Relaxed structures from a DFT study of Ag substituting for Al at the Σ3 (112)[1-10] symmetric tilt grain boundary in CsCl-type RuAl

They can include metastable forms and reference structures, such as a clean host or a free molecule. Learned potentials proposed many of the starting structures, and made any amorphous part.

A periodic cell (AgAl63Ru64), relaxed in r2SCAN:
128
Lattice="11.9321 0 0 0 11.9321 0 0 0 11.9321" pbc="T T T"
Ru 5.968 5.969 0.002
Ru 8.945 5.968 0.002
Ru 5.968 8.946 0.002
Ru 8.945 8.946 0.002
Ag 1.49 1.491 1.492
Al 4.483 1.491 1.491
Al 7.457 1.491 1.492
Al 10.43 1.491 1.493
Al 1.491 4.483 1.492
Al 4.48 4.481 1.492
Al 7.457 4.47 1.492
Al 10.433 4.481 1.493
Al 1.49 7.457 1.492
Al 4.47 7.458 1.492
Al 7.457 7.457 1.492
Al 10.443 7.457 1.492
Al 1.49 10.432 1.492
Al 4.48 10.434 1.491
Al 7.456 10.445 1.492
Al 10.433 10.434 1.492
Ru 3.006 3.005 3.008
Ru 5.967 2.988 2.988
Ru 8.946 2.989 2.99
Ru 11.908 3.005 3.008
Ru 2.988 5.968 2.989
Ru 5.968 5.969 2.982
Ru 8.945 5.969 2.982
Ru 11.926 5.968 2.989
Ru 2.987 8.947 2.989
Ru 5.968 8.947 2.982
Ru 8.945 8.946 2.982
Ru 11.926 8.947 2.989
Ru 3.006 11.91 3.008
Ru 5.966 11.927 2.989
Ru 8.946 11.926 2.99
Ru 11.908 11.91 3.009
Al 1.491 1.491 4.484
Al 4.481 1.492 4.482
Al 7.456 1.491 4.471
Al 10.432 1.492 4.482
Al 1.49 4.482 4.481
Al 4.49 4.491 4.49
Al 7.456 4.478 4.478
Al 10.424 4.491 4.49
Al 1.49 7.457 4.471
Al 4.477 7.458 4.478
Al 7.456 7.458 4.474
Al 10.436 7.457 4.478
Al 1.491 10.433 4.481
Al 4.49 10.424 4.49
Al 7.456 10.437 4.478
Al 10.424 10.424 4.49
Ru 5.967 0.001 5.97
Ru 8.945 0.001 5.969
Ru 2.988 2.989 5.968
Ru 5.967 2.982 5.97
Ru 8.945 2.982 5.969
Ru 11.926 2.988 5.968
Ru 0.001 5.969 5.97
Ru 2.981 5.969 5.969
Ru 5.969 5.97 5.971
Ru 8.944 5.97 5.97
Ru 0.001 8.946 5.97
Ru 2.98 8.946 5.969
Ru 5.969 8.945 5.971
Ru 8.944 8.945 5.97
Ru 2.988 11.926 5.968
Ru 11.926 11.926 5.968
Al 1.491 1.491 7.458
Al 4.469 1.491 7.459
Al 7.457 1.491 7.458
Al 10.444 1.491 7.458
Al 1.49 4.471 7.458
Al 4.477 4.478 7.459
Al 7.457 4.474 7.458
Al 10.436 4.478 7.457
Al 1.49 7.457 7.458
Al 4.473 7.457 7.458
Al 7.457 7.457 7.458
Al 10.44 7.457 7.458
Al 1.491 10.444 7.458
Al 4.477 10.437 7.459
Al 7.457 10.441 7.458
Al 10.436 10.437 7.458
Ru 5.968 0.001 8.947
Ru 8.946 0.002 8.946
Ru 2.987 2.989 8.948
Ru 5.968 2.982 8.947
Ru 8.946 2.982 8.946
Ru 11.925 2.989 8.948
Ru 0.001 5.969 8.947
Ru 2.98 5.969 8.947
Ru 5.969 5.97 8.946
Ru 8.944 5.97 8.945
Ru 0 8.946 8.947
Ru 2.981 8.946 8.947
Ru 5.969 8.945 8.946
Ru 8.944 8.945 8.946
Ru 2.987 11.927 8.948
Ru 11.925 11.926 8.948
Al 1.49 1.491 10.432
Al 4.481 1.491 10.435
Al 7.457 1.491 10.445
Al 10.432 1.491 10.434
Al 1.49 4.482 10.436
Al 4.49 4.491 10.426
Al 7.457 4.478 10.438
Al 10.423 4.491 10.426
Al 1.491 7.458 10.445
Al 4.477 7.458 10.438
Al 7.457 7.457 10.442
Al 10.436 7.457 10.438
Al 1.491 10.433 10.435
Al 4.489 10.424 10.426
Al 7.457 10.437 10.438
Al 10.423 10.424 10.426
Ru 3.005 3.005 11.908
Ru 5.967 2.989 11.927
Ru 8.947 2.988 11.928
Ru 11.907 3.005 11.909
Ru 2.988 5.968 11.928
Ru 11.926 5.968 11.928
Ru 2.987 8.947 11.928
Ru 11.925 8.947 11.927
Ru 3.005 11.91 11.908
Ru 5.967 11.926 11.926
Ru 8.947 11.927 11.928
Ru 11.907 11.909 11.908

A periodic cell (AgAl87Ru88), relaxed in r2SCAN with the first 24 atoms held:
176
Lattice="8.4373 5.1668 0 -8.4373 5.1668 0 0 0 27.0687" pbc="T T T"
Al 1.055 0.953 0
Ru -3.164 3.517 0
Ru 1.055 3.517 0
Ru 5.273 3.517 0
Al -3.164 6.119 0
Al 1.055 6.119 0
Al 5.273 6.119 0
Ru 1.055 8.684 0
Ru -5.273 5.135 1.256
Ru -1.054 5.135 1.256
Ru 3.164 5.135 1.256
Ru 7.382 5.135 1.256
Al -1.054 2.572 1.362
Al 3.164 2.572 1.362
Al -1.055 7.739 1.362
Al 3.164 7.739 1.362
Al -1.054 2.572 25.707
Al 3.164 2.572 25.707
Al -1.055 7.739 25.707
Al 3.164 7.739 25.707
Ru -5.273 5.135 25.813
Ru -1.054 5.135 25.813
Ru 3.164 5.135 25.813
Ru 7.382 5.135 25.813
Ru 1.053 1.683 2.454
Al -3.165 4.274 2.518
Al 1.053 4.271 2.515
Al 5.272 4.272 2.516
Ru 1.054 6.85 2.455
Ru -3.165 6.851 2.454
Ru 5.272 6.851 2.455
Al 1.054 9.438 2.516
Al -1.057 0.882 3.744
Ru -5.273 3.46 3.735
Ru -1.057 3.46 3.735
Ru 3.163 3.46 3.736
Al -5.274 6.049 3.743
Al -1.057 6.049 3.744
Al 3.163 6.049 3.744
Ru -1.056 8.627 3.736
Al -3.165 2.579 4.919
Al 1.053 2.58 4.917
Ru -7.383 5.172 4.928
Ru -3.165 5.172 4.932
Ru 1.055 5.171 4.928
Ru 5.273 5.169 4.931
Al -3.165 7.748 4.921
Al 1.054 7.747 4.917
Ru -1.055 1.75 6.167
Al -5.274 4.336 6.165
Al -1.054 4.337 6.165
Al 3.165 4.335 6.167
Ru -5.273 6.917 6.166
Ru -1.057 6.918 6.166
Ru 3.162 6.916 6.167
Al -1.056 9.502 6.166
Al 1.056 0.865 7.359
Ru 5.274 3.448 7.369
Ru -3.163 3.452 7.36
Ru 1.052 3.451 7.357
Al -3.164 6.041 7.377
Al 1.052 6.032 7.359
Al 5.273 6.032 7.361
Ru 1.058 8.618 7.358
Al -1.055 2.622 8.606
Al 3.167 2.618 8.604
Ru -5.268 5.199 8.594
Ru -1.06 5.199 8.595
Ru 3.16 5.197 8.597
Ru 7.386 5.196 8.597
Al -1.057 7.784 8.604
Al 3.166 7.789 8.606
Ru 1.052 1.748 9.788
Al -3.163 4.323 9.777
Al 1.037 4.324 9.77
Al 5.274 4.328 9.8
Ru -3.164 6.922 9.834
Ru 1.057 6.914 9.789
Ru 5.274 6.915 9.79
Al 1.074 9.491 9.77
Al -1.05 0.932 10.999
Ru 3.128 3.523 11.049
Al -5.284 6.088 11.015
Al -1.045 6.088 11.016
Al 3.158 6.099 10.999
Ru -1.019 8.691 11.05
Ru -5.27 3.511 11.074
Ru -1.058 3.511 11.074
Al -3.165 2.645 12.17
Al 1.039 2.611 12.169
Al 1.068 7.777 12.169
Ru -7.396 5.209 12.265
Ru -3.168 5.187 12.271
Ru 1.064 5.209 12.265
Ru 5.271 5.305 12.253
Ag -3.165 7.842 12.398
Ru -1.062 1.643 13.528
Al -5.295 4.205 13.538
Al -1.041 4.204 13.537
Al 3.15 4.208 13.534
Ru 3.167 6.811 13.527
Al -1.048 9.374 13.534
Ru -5.359 6.784 13.552
Ru -0.974 6.783 13.553
Ru -7.402 5.188 14.791
Ru -3.168 5.167 14.785
Ru 1.066 5.188 14.791
Ru 5.269 5.157 14.784
Al -3.164 2.559 14.891
Al 1.046 2.584 14.902
Al -3.163 7.717 14.947
Al 1.064 7.751 14.902
Al -1.064 0.881 16.046
Ru -5.265 3.471 15.988
Ru -1.061 3.471 15.988
Ru 3.162 3.467 15.998
Al 3.169 6.047 16.045
Ru -1.051 8.634 15.998
Al -5.278 6.045 16.052
Al -1.054 6.045 16.053
Ru 1.05 1.698 17.274
Al -3.162 4.273 17.283
Al 1.051 4.275 17.277
Al 5.275 4.275 17.285
Ru -3.165 6.856 17.287
Ru 1.057 6.865 17.273
Ru 5.272 6.862 17.267
Al 1.062 9.443 17.277
Al -1.059 2.582 18.454
Al 3.159 2.582 18.46
Ru -5.272 5.158 18.467
Ru -1.054 5.158 18.467
Ru 3.162 5.157 18.465
Ru 7.386 5.157 18.465
Al -1.053 7.749 18.46
Al 3.165 7.749 18.454
Al 1.056 0.833 19.706
Ru -3.165 3.414 19.704
Ru 1.051 3.418 19.703
Ru 5.272 3.414 19.705
Al -3.164 5.995 19.714
Al 1.055 6 19.707
Al 5.274 5.997 19.701
Ru 1.055 8.585 19.703
Ru -1.055 1.725 20.9
Al -5.274 4.31 20.9
Al -1.058 4.31 20.9
Al 3.161 4.31 20.899
Ru -5.274 6.893 20.904
Ru -1.054 6.892 20.903
Ru 3.165 6.892 20.9
Al -1.056 9.476 20.898
Al -3.164 2.559 22.149
Al 1.054 2.56 22.148
Ru -3.166 5.15 22.142
Ru -7.384 5.15 22.139
Ru 1.053 5.15 22.139
Ru 5.271 5.151 22.137
Al -3.164 7.726 22.15
Al 1.055 7.726 22.148
Al -1.058 0.867 23.323
Ru -5.274 3.445 23.331
Ru -1.056 3.445 23.332
Ru 3.163 3.445 23.331
Al -5.276 6.034 23.325
Al -1.057 6.034 23.325
Al 3.161 6.034 23.323
Ru -1.055 8.612 23.331
Ru 1.053 1.673 24.614
Al -3.165 4.262 24.554
Al 1.054 4.262 24.552
Al 5.273 4.262 24.551
Ru -3.166 6.841 24.614
Ru 1.053 6.84 24.614
Ru 5.271 6.84 24.614
Al 1.054 9.429 24.552

A periodic cell (AgAl87Ru88), relaxed in r2SCAN with the first 24 atoms held:
176
Lattice="8.4373 5.1668 0 -8.4373 5.1668 0 0 0 27.0687" pbc="T T T"
Al 1.055 0.953 0
Ru -3.164 3.517 0
Ru 1.055 3.517 0
Ru 5.273 3.517 0
Al -3.164 6.119 0
Al 1.055 6.119 0
Al 5.273 6.119 0
Ru 1.055 8.684 0
Ru -5.273 5.135 1.256
Ru -1.054 5.135 1.256
Ru 3.164 5.135 1.256
Ru 7.382 5.135 1.256
Al -1.054 2.572 1.362
Al 3.164 2.572 1.362
Al -1.055 7.739 1.362
Al 3.164 7.739 1.362
Al -1.054 2.572 25.707
Al 3.164 2.572 25.707
Al -1.055 7.739 25.707
Al 3.164 7.739 25.707
Ru -5.273 5.135 25.813
Ru -1.054 5.135 25.813
Ru 3.164 5.135 25.813
Ru 7.382 5.135 25.813
Ru 1.054 1.679 2.455
Al -3.165 4.267 2.513
Al 1.053 4.267 2.513
Al 5.271 4.268 2.515
Ru -3.166 6.846 2.452
Ru 1.054 6.846 2.453
Ru 5.272 6.846 2.454
Al 1.053 9.435 2.514
Al -1.056 0.874 3.741
Ru -5.274 3.453 3.734
Ru -1.056 3.452 3.735
Ru 3.162 3.453 3.734
Al -5.274 6.042 3.742
Al -1.056 6.041 3.736
Al 3.162 6.042 3.742
Ru -1.056 8.62 3.731
Al -3.165 2.572 4.918
Al 1.053 2.571 4.918
Ru -7.382 5.162 4.928
Ru -3.163 5.161 4.924
Ru 1.053 5.16 4.924
Ru 5.272 5.163 4.927
Al -3.166 7.737 4.913
Al 1.054 7.737 4.913
Ru -1.056 1.735 6.163
Al -5.269 4.325 6.162
Al -1.055 4.319 6.164
Al 3.159 4.325 6.162
Ru -5.274 6.906 6.164
Ru -1.056 6.901 6.152
Ru 3.163 6.906 6.164
Al -1.055 9.486 6.158
Al 1.054 0.851 7.36
Ru -3.164 3.432 7.362
Ru 1.055 3.432 7.363
Ru 5.268 3.436 7.35
Al -3.161 6.016 7.353
Al 1.05 6.015 7.352
Al 5.273 6.018 7.361
Ru 1.061 8.602 7.351
Al -1.054 2.594 8.607
Al 3.165 2.604 8.607
Ru -5.268 5.181 8.595
Ru -1.055 5.168 8.593
Ru 3.158 5.181 8.594
Ru 7.382 5.173 8.584
Al -1.054 7.756 8.569
Al 3.163 7.771 8.607
Ru 1.063 1.723 9.794
Al -3.164 4.3 9.784
Al 1.056 4.3 9.784
Al 5.262 4.304 9.769
Ru -3.159 6.89 9.78
Ru 1.05 6.889 9.781
Ru 5.265 6.89 9.794
Al 1.067 9.47 9.77
Al -1.055 0.914 10.996
Al -5.262 6.072 11.011
Al -1.056 6.065 10.997
Al 3.152 6.072 11.011
Ru -1.055 8.659 10.979
Ru -5.276 3.495 11.074
Ru -1.055 3.492 11.068
Ru 3.167 3.495 11.073
Al -3.168 2.612 12.166
Al 1.057 2.613 12.166
Al -3.157 7.771 12.155
Al 1.045 7.772 12.155
Ru -7.378 5.225 12.28
Ru -3.162 5.205 12.27
Ru 1.046 5.204 12.269
Ru 5.265 5.223 12.282
Ru -1.057 1.643 13.535
Al -5.264 4.219 13.534
Al -1.059 4.172 13.533
Al 3.145 4.219 13.534
Ru -1.06 6.701 13.534
Ru -5.28 6.821 13.534
Ru 3.164 6.822 13.534
Ag -1.055 9.314 13.533
Ru -7.382 5.229 14.787
Ru -3.163 5.207 14.797
Ru 1.044 5.208 14.797
Ru 5.263 5.227 14.785
Al -3.168 2.615 14.901
Al 1.058 2.616 14.901
Al -3.156 7.774 14.912
Al 1.046 7.775 14.912
Ru -5.276 3.497 15.993
Ru -1.055 3.495 15.998
Ru 3.167 3.498 15.993
Al -1.058 0.916 16.073
Al -5.264 6.075 16.057
Al -1.058 6.068 16.072
Al 3.15 6.074 16.057
Ru -1.055 8.662 16.088
Ru 1.061 1.727 17.273
Al -3.163 4.303 17.284
Al 1.057 4.303 17.283
Al 5.263 4.307 17.299
Ru -3.161 6.893 17.287
Ru 1.048 6.893 17.286
Ru 5.264 6.894 17.273
Al 1.067 9.473 17.297
Al -1.056 2.597 18.461
Al 3.163 2.606 18.461
Ru -5.267 5.183 18.472
Ru -1.054 5.171 18.475
Ru 3.159 5.183 18.473
Ru 7.383 5.175 18.484
Al -1.057 7.759 18.498
Al 3.161 7.773 18.461
Al 1.056 0.853 19.708
Ru -3.166 3.433 19.706
Ru 1.053 3.434 19.705
Ru 5.266 3.437 19.718
Al -3.16 6.016 19.715
Al 1.052 6.017 19.715
Al 5.274 6.019 19.708
Ru 1.059 8.604 19.716
Ru -1.054 1.736 20.906
Al -5.271 4.326 20.906
Al -1.057 4.32 20.904
Al 3.157 4.326 20.907
Ru -5.273 6.907 20.905
Ru -1.055 6.902 20.917
Ru 3.165 6.907 20.905
Al -1.057 9.487 20.91
Ru -7.384 5.162 22.141
Ru -3.164 5.161 22.145
Ru 1.051 5.16 22.145
Ru 5.271 5.163 22.142
Al -3.164 2.572 22.151
Al 1.055 2.571 22.151
Al -3.165 7.738 22.156
Al 1.056 7.737 22.155
Al -1.057 0.874 23.328
Ru -5.273 3.453 23.335
Ru -1.055 3.452 23.334
Ru 3.163 3.453 23.335
Al -5.276 6.042 23.326
Al -1.058 6.041 23.332
Al 3.161 6.042 23.326
Ru -1.055 8.619 23.338
Ru 1.053 1.678 24.615
Al -3.164 4.267 24.555
Al 1.054 4.267 24.555
Al 5.272 4.268 24.554
Ru -3.166 6.846 24.617
Ru 1.053 6.846 24.617
Ru 5.272 6.845 24.615
Al 1.055 9.434 24.554

A periodic cell (AgAl87Ru88), relaxed in r2SCAN with the first 24 atoms held:
176
Lattice="8.4373 5.1668 0 -8.4373 5.1668 0 0 0 27.0687" pbc="T T T"
Al 1.055 0.953 0
Ru -3.164 3.517 0
Ru 1.055 3.517 0
Ru 5.273 3.517 0
Al -3.164 6.119 0
Al 1.055 6.119 0
Al 5.273 6.119 0
Ru 1.055 8.684 0
Ru -5.273 5.135 1.256
Ru -1.054 5.135 1.256
Ru 3.164 5.135 1.256
Ru 7.382 5.135 1.256
Al -1.054 2.572 1.362
Al 3.164 2.572 1.362
Al -1.055 7.739 1.362
Al 3.164 7.739 1.362
Al -1.054 2.572 25.707
Al 3.164 2.572 25.707
Al -1.055 7.739 25.707
Al 3.164 7.739 25.707
Ru -5.273 5.135 25.813
Ru -1.054 5.135 25.813
Ru 3.164 5.135 25.813
Ru 7.382 5.135 25.813
Ru 1.052 1.68 2.453
Al -3.166 4.269 2.514
Al 1.054 4.269 2.515
Al 5.272 4.269 2.515
Ru -3.166 6.848 2.455
Ru 1.054 6.848 2.455
Ru 5.273 6.846 2.453
Al 1.053 9.436 2.516
Al -1.056 0.875 3.746
Ru -5.275 3.456 3.735
Ru -1.056 3.452 3.728
Ru 3.164 3.456 3.736
Al -5.277 6.045 3.742
Al -1.056 6.043 3.741
Al 3.164 6.046 3.742
Ru -1.056 8.618 3.738
Al -3.163 2.573 4.915
Al 1.051 2.573 4.915
Ru -7.382 5.162 4.931
Ru -3.167 5.165 4.923
Ru 1.057 5.165 4.925
Ru 5.272 5.162 4.93
Al -3.165 7.741 4.92
Al 1.054 7.741 4.92
Al -1.055 4.323 6.142
Ru -1.055 1.74 6.167
Al -5.272 4.329 6.168
Al 3.162 4.33 6.168
Ru -5.28 6.913 6.162
Ru -1.056 6.905 6.163
Ru 3.168 6.913 6.163
Al -1.055 9.492 6.169
Al 1.054 0.856 7.361
Ru -3.156 3.443 7.354
Ru 1.048 3.442 7.355
Ru 5.265 3.442 7.366
Al -3.171 6.025 7.35
Al 1.06 6.025 7.352
Al 5.273 6.024 7.361
Ru 1.063 8.609 7.367
Al -1.054 2.607 8.609
Al 3.144 2.619 8.604
Ru -5.274 5.195 8.599
Ru -1.056 5.181 8.565
Ru 3.164 5.194 8.6
Ru 7.381 5.186 8.601
Al -1.054 7.781 8.604
Al 3.185 7.786 8.603
Ru 1.049 1.725 9.796
Al -3.161 4.3 9.784
Al 1.051 4.301 9.784
Al 5.265 4.311 9.787
Ru -3.188 6.904 9.777
Ru 1.078 6.905 9.779
Ru 5.279 6.892 9.796
Al 1.063 9.478 9.786
Al -1.055 0.908 11.023
Al -5.288 6.082 11.013
Al 3.178 6.082 11.014
Ru -5.27 3.502 11.079
Ru -1.056 3.454 11.091
Ru 3.16 3.502 11.078
Ag -1.055 6.059 11.063
Ru -1.054 8.706 11.075
Al -3.171 2.597 12.181
Al 1.06 2.598 12.181
Al -3.166 7.774 12.174
Al 1.056 7.774 12.175
Ru -7.389 5.212 12.28
Ru -3.221 5.19 12.306
Ru 1.109 5.192 12.309
Ru 5.274 5.212 12.279
Ru -1.057 1.656 13.545
Al -1.058 4.232 13.542
Ru -5.281 6.805 13.541
Ru 3.168 6.805 13.542
Al -1.059 9.405 13.55
Al -5.315 4.196 13.551
Al 3.2 4.195 13.551
Ru -1.057 6.858 13.578
Ru -7.39 5.2 14.806
Ru -3.188 5.189 14.797
Ru 1.071 5.188 14.798
Ru 5.274 5.2 14.807
Al -3.164 2.593 14.905
Al 1.055 2.592 14.905
Al -3.155 7.758 14.904
Al 1.046 7.758 14.904
Ru -5.275 3.484 16
Ru -1.054 3.492 15.994
Ru 3.167 3.485 16
Ru -1.054 8.659 16.009
Al -1.056 0.903 16.062
Al -5.28 6.065 16.063
Al -1.057 6.065 16.057
Al 3.167 6.066 16.063
Ru 1.052 1.716 17.282
Al -3.164 4.291 17.288
Al 1.057 4.291 17.288
Al 5.276 4.292 17.29
Ru -3.166 6.879 17.278
Ru 1.054 6.879 17.278
Ru 5.273 6.883 17.282
Al 1.056 9.459 17.29
Al -1.056 2.6 18.462
Al 3.163 2.596 18.463
Ru -5.273 5.172 18.474
Ru -1.054 5.174 18.47
Ru 3.165 5.172 18.473
Ru 7.383 5.176 18.476
Al -1.056 7.764 18.463
Al 3.161 7.763 18.463
Al 1.056 0.845 19.712
Ru -3.166 3.429 19.709
Ru 1.053 3.429 19.71
Ru 5.272 3.429 19.709
Al -3.164 6.011 19.71
Al 1.055 6.011 19.71
Al 5.273 6.011 19.712
Ru 1.052 8.595 19.71
Ru -1.055 1.737 20.906
Al -5.276 4.321 20.904
Al -1.057 4.321 20.903
Al 3.162 4.321 20.904
Ru -5.273 6.903 20.906
Ru -1.055 6.902 20.905
Ru 3.164 6.903 20.906
Al -1.057 9.487 20.905
Ru -7.385 5.158 22.142
Ru -3.166 5.158 22.142
Ru 1.052 5.158 22.142
Ru 5.271 5.158 22.143
Al -3.164 2.567 22.152
Al 1.055 2.567 22.152
Al -3.164 7.734 22.153
Al 1.054 7.734 22.153
Al -1.058 0.873 23.326
Ru -5.274 3.451 23.334
Ru -1.055 3.45 23.334
Ru 3.163 3.451 23.334
Al -5.276 6.04 23.327
Al -1.058 6.04 23.326
Al 3.16 6.04 23.326
Ru -1.055 8.617 23.334
Ru 1.053 1.677 24.615
Al -3.164 4.266 24.554
Al 1.054 4.266 24.554
Al 5.273 4.265 24.554
Ru -3.166 6.843 24.616
Ru 1.053 6.844 24.616
Ru 5.271 6.844 24.615
Al 1.054 9.432 24.554

A periodic cell (AgAl87Ru88), relaxed in r2SCAN with the first 24 atoms held:
176
Lattice="8.4373 5.1668 0 -8.4373 5.1668 0 0 0 27.0687" pbc="T T T"
Al 1.055 0.953 0
Ru -3.164 3.517 0
Ru 1.055 3.517 0
Ru 5.273 3.517 0
Al -3.164 6.119 0
Al 1.055 6.119 0
Al 5.273 6.119 0
Ru 1.055 8.684 0
Ru -5.273 5.135 1.256
Ru -1.054 5.135 1.256
Ru 3.164 5.135 1.256
Ru 7.382 5.135 1.256
Al -1.054 2.572 1.362
Al 3.164 2.572 1.362
Al -1.055 7.739 1.362
Al 3.164 7.739 1.362
Al -1.054 2.572 25.707
Al 3.164 2.572 25.707
Al -1.055 7.739 25.707
Al 3.164 7.739 25.707
Ru -5.273 5.135 25.813
Ru -1.054 5.135 25.813
Ru 3.164 5.135 25.813
Ru 7.382 5.135 25.813
Ru 1.053 1.681 2.453
Al -3.165 4.268 2.513
Al 1.053 4.269 2.513
Al 5.272 4.268 2.513
Ru -3.167 6.846 2.453
Ru 1.054 6.847 2.453
Ru 5.272 6.846 2.454
Al 1.054 9.435 2.513
Al -1.056 0.876 3.741
Ru -5.274 3.454 3.733
Ru -1.056 3.455 3.734
Ru 3.162 3.454 3.733
Al -5.275 6.042 3.74
Al -1.056 6.041 3.734
Al 3.161 6.043 3.74
Ru -1.056 8.62 3.73
Al -3.165 2.572 4.915
Al 1.053 2.572 4.915
Ru -7.382 5.164 4.923
Ru -3.163 5.163 4.923
Ru 1.052 5.163 4.923
Ru 5.271 5.164 4.923
Al -3.165 7.739 4.913
Al 1.053 7.739 4.914
Ru -1.055 1.737 6.161
Al -5.271 4.326 6.16
Al -1.055 4.319 6.166
Al 3.16 4.325 6.16
Ru -5.274 6.907 6.161
Ru -1.055 6.897 6.151
Ru 3.164 6.907 6.161
Al -1.054 9.484 6.151
Al 1.055 0.853 7.355
Ru -3.166 3.435 7.359
Ru 1.057 3.435 7.36
Ru 5.27 3.436 7.35
Al -3.161 6.018 7.358
Al 1.052 6.017 7.358
Al 5.274 6.02 7.355
Ru 1.06 8.601 7.352
Al -1.054 2.593 8.606
Al 3.172 2.603 8.605
Ru -5.272 5.179 8.588
Ru -1.054 5.165 8.598
Ru 3.164 5.18 8.587
Ru 7.383 5.161 8.572
Al -1.053 7.749 8.564
Al 3.159 7.77 8.605
Ru 1.066 1.723 9.787
Al -3.168 4.302 9.781
Al 1.062 4.301 9.781
Al 5.285 4.306 9.77
Ru -3.149 6.894 9.789
Ru 1.043 6.893 9.789
Ru 5.265 6.89 9.788
Al 1.046 9.473 9.771
Al -1.053 0.895 10.942
Al -1.052 6.047 11.017
Al -5.263 6.088 11.006
Al 3.157 6.088 11.006
Ru -1.054 8.638 11.049
Ru -5.302 3.519 11.055
Ru -1.053 3.481 11.094
Ru 3.195 3.52 11.055
Al -3.24 2.632 12.119
Al 1.134 2.631 12.119
Al -3.186 7.766 12.173
Al 1.078 7.765 12.172
Ru -7.457 5.2 12.259
Ru -3.168 5.203 12.262
Ru 1.061 5.201 12.263
Ru 5.351 5.199 12.259
Ag -1.054 1.757 13.533
Al -5.302 4.253 13.533
Al 3.196 4.253 13.533
Al -1.055 4.369 13.533
Ru -5.316 6.83 13.534
Ru 3.205 6.832 13.533
Ru -1.056 6.946 13.533
Ru -1.052 9.369 13.534
Ru -7.459 5.203 14.807
Ru -3.169 5.205 14.804
Ru 1.06 5.204 14.804
Ru 5.351 5.202 14.807
Al -3.24 2.634 14.946
Al 1.134 2.634 14.947
Al -3.185 7.768 14.893
Al 1.078 7.768 14.894
Ru -5.302 3.522 16.011
Ru -1.053 3.483 15.973
Ru 3.195 3.522 16.011
Ru -1.054 8.64 16.017
Al -1.054 0.896 16.125
Al -1.054 6.048 16.051
Al -5.263 6.09 16.062
Al 3.156 6.09 16.062
Ru 1.065 1.726 17.279
Al -3.167 4.304 17.287
Al 1.062 4.304 17.287
Al 5.285 4.308 17.297
Ru -3.15 6.896 17.278
Ru 1.041 6.896 17.278
Ru 5.264 6.893 17.279
Al 1.046 9.475 17.296
Al -1.054 2.595 18.461
Al 3.171 2.604 18.463
Ru -5.271 5.181 18.48
Ru -1.053 5.168 18.469
Ru 3.165 5.181 18.48
Ru 7.383 5.164 18.495
Al -1.055 7.752 18.503
Al 3.157 7.771 18.462
Al 1.056 0.854 19.713
Ru -3.167 3.436 19.708
Ru 1.055 3.436 19.708
Ru 5.268 3.437 19.717
Al -3.161 6.019 19.71
Al 1.053 6.018 19.71
Al 5.274 6.021 19.713
Ru 1.058 8.603 19.715
Ru -1.054 1.737 20.907
Al -5.272 4.328 20.908
Al -1.056 4.321 20.902
Al 3.159 4.327 20.908
Ru -5.273 6.909 20.908
Ru -1.055 6.898 20.917
Ru 3.165 6.909 20.908
Al -1.056 9.485 20.917
Ru -7.383 5.165 22.145
Ru -3.164 5.163 22.145
Ru 1.051 5.163 22.145
Ru 5.27 5.164 22.145
Al -3.164 2.573 22.153
Al 1.054 2.573 22.153
Al -3.164 7.739 22.155
Al 1.054 7.739 22.154
Al -1.057 0.876 23.327
Ru -5.274 3.455 23.336
Ru -1.055 3.454 23.335
Ru 3.163 3.454 23.336
Al -5.275 6.043 23.328
Al -1.057 6.041 23.334
Al 3.16 6.043 23.328
Ru -1.056 8.619 23.338
Ru 1.053 1.68 24.616
Al -3.164 4.268 24.555
Al 1.054 4.268 24.555
Al 5.272 4.268 24.555
Ru -3.167 6.846 24.616
Ru 1.053 6.847 24.617
Ru 5.272 6.846 24.615
Al 1.054 9.435 24.555
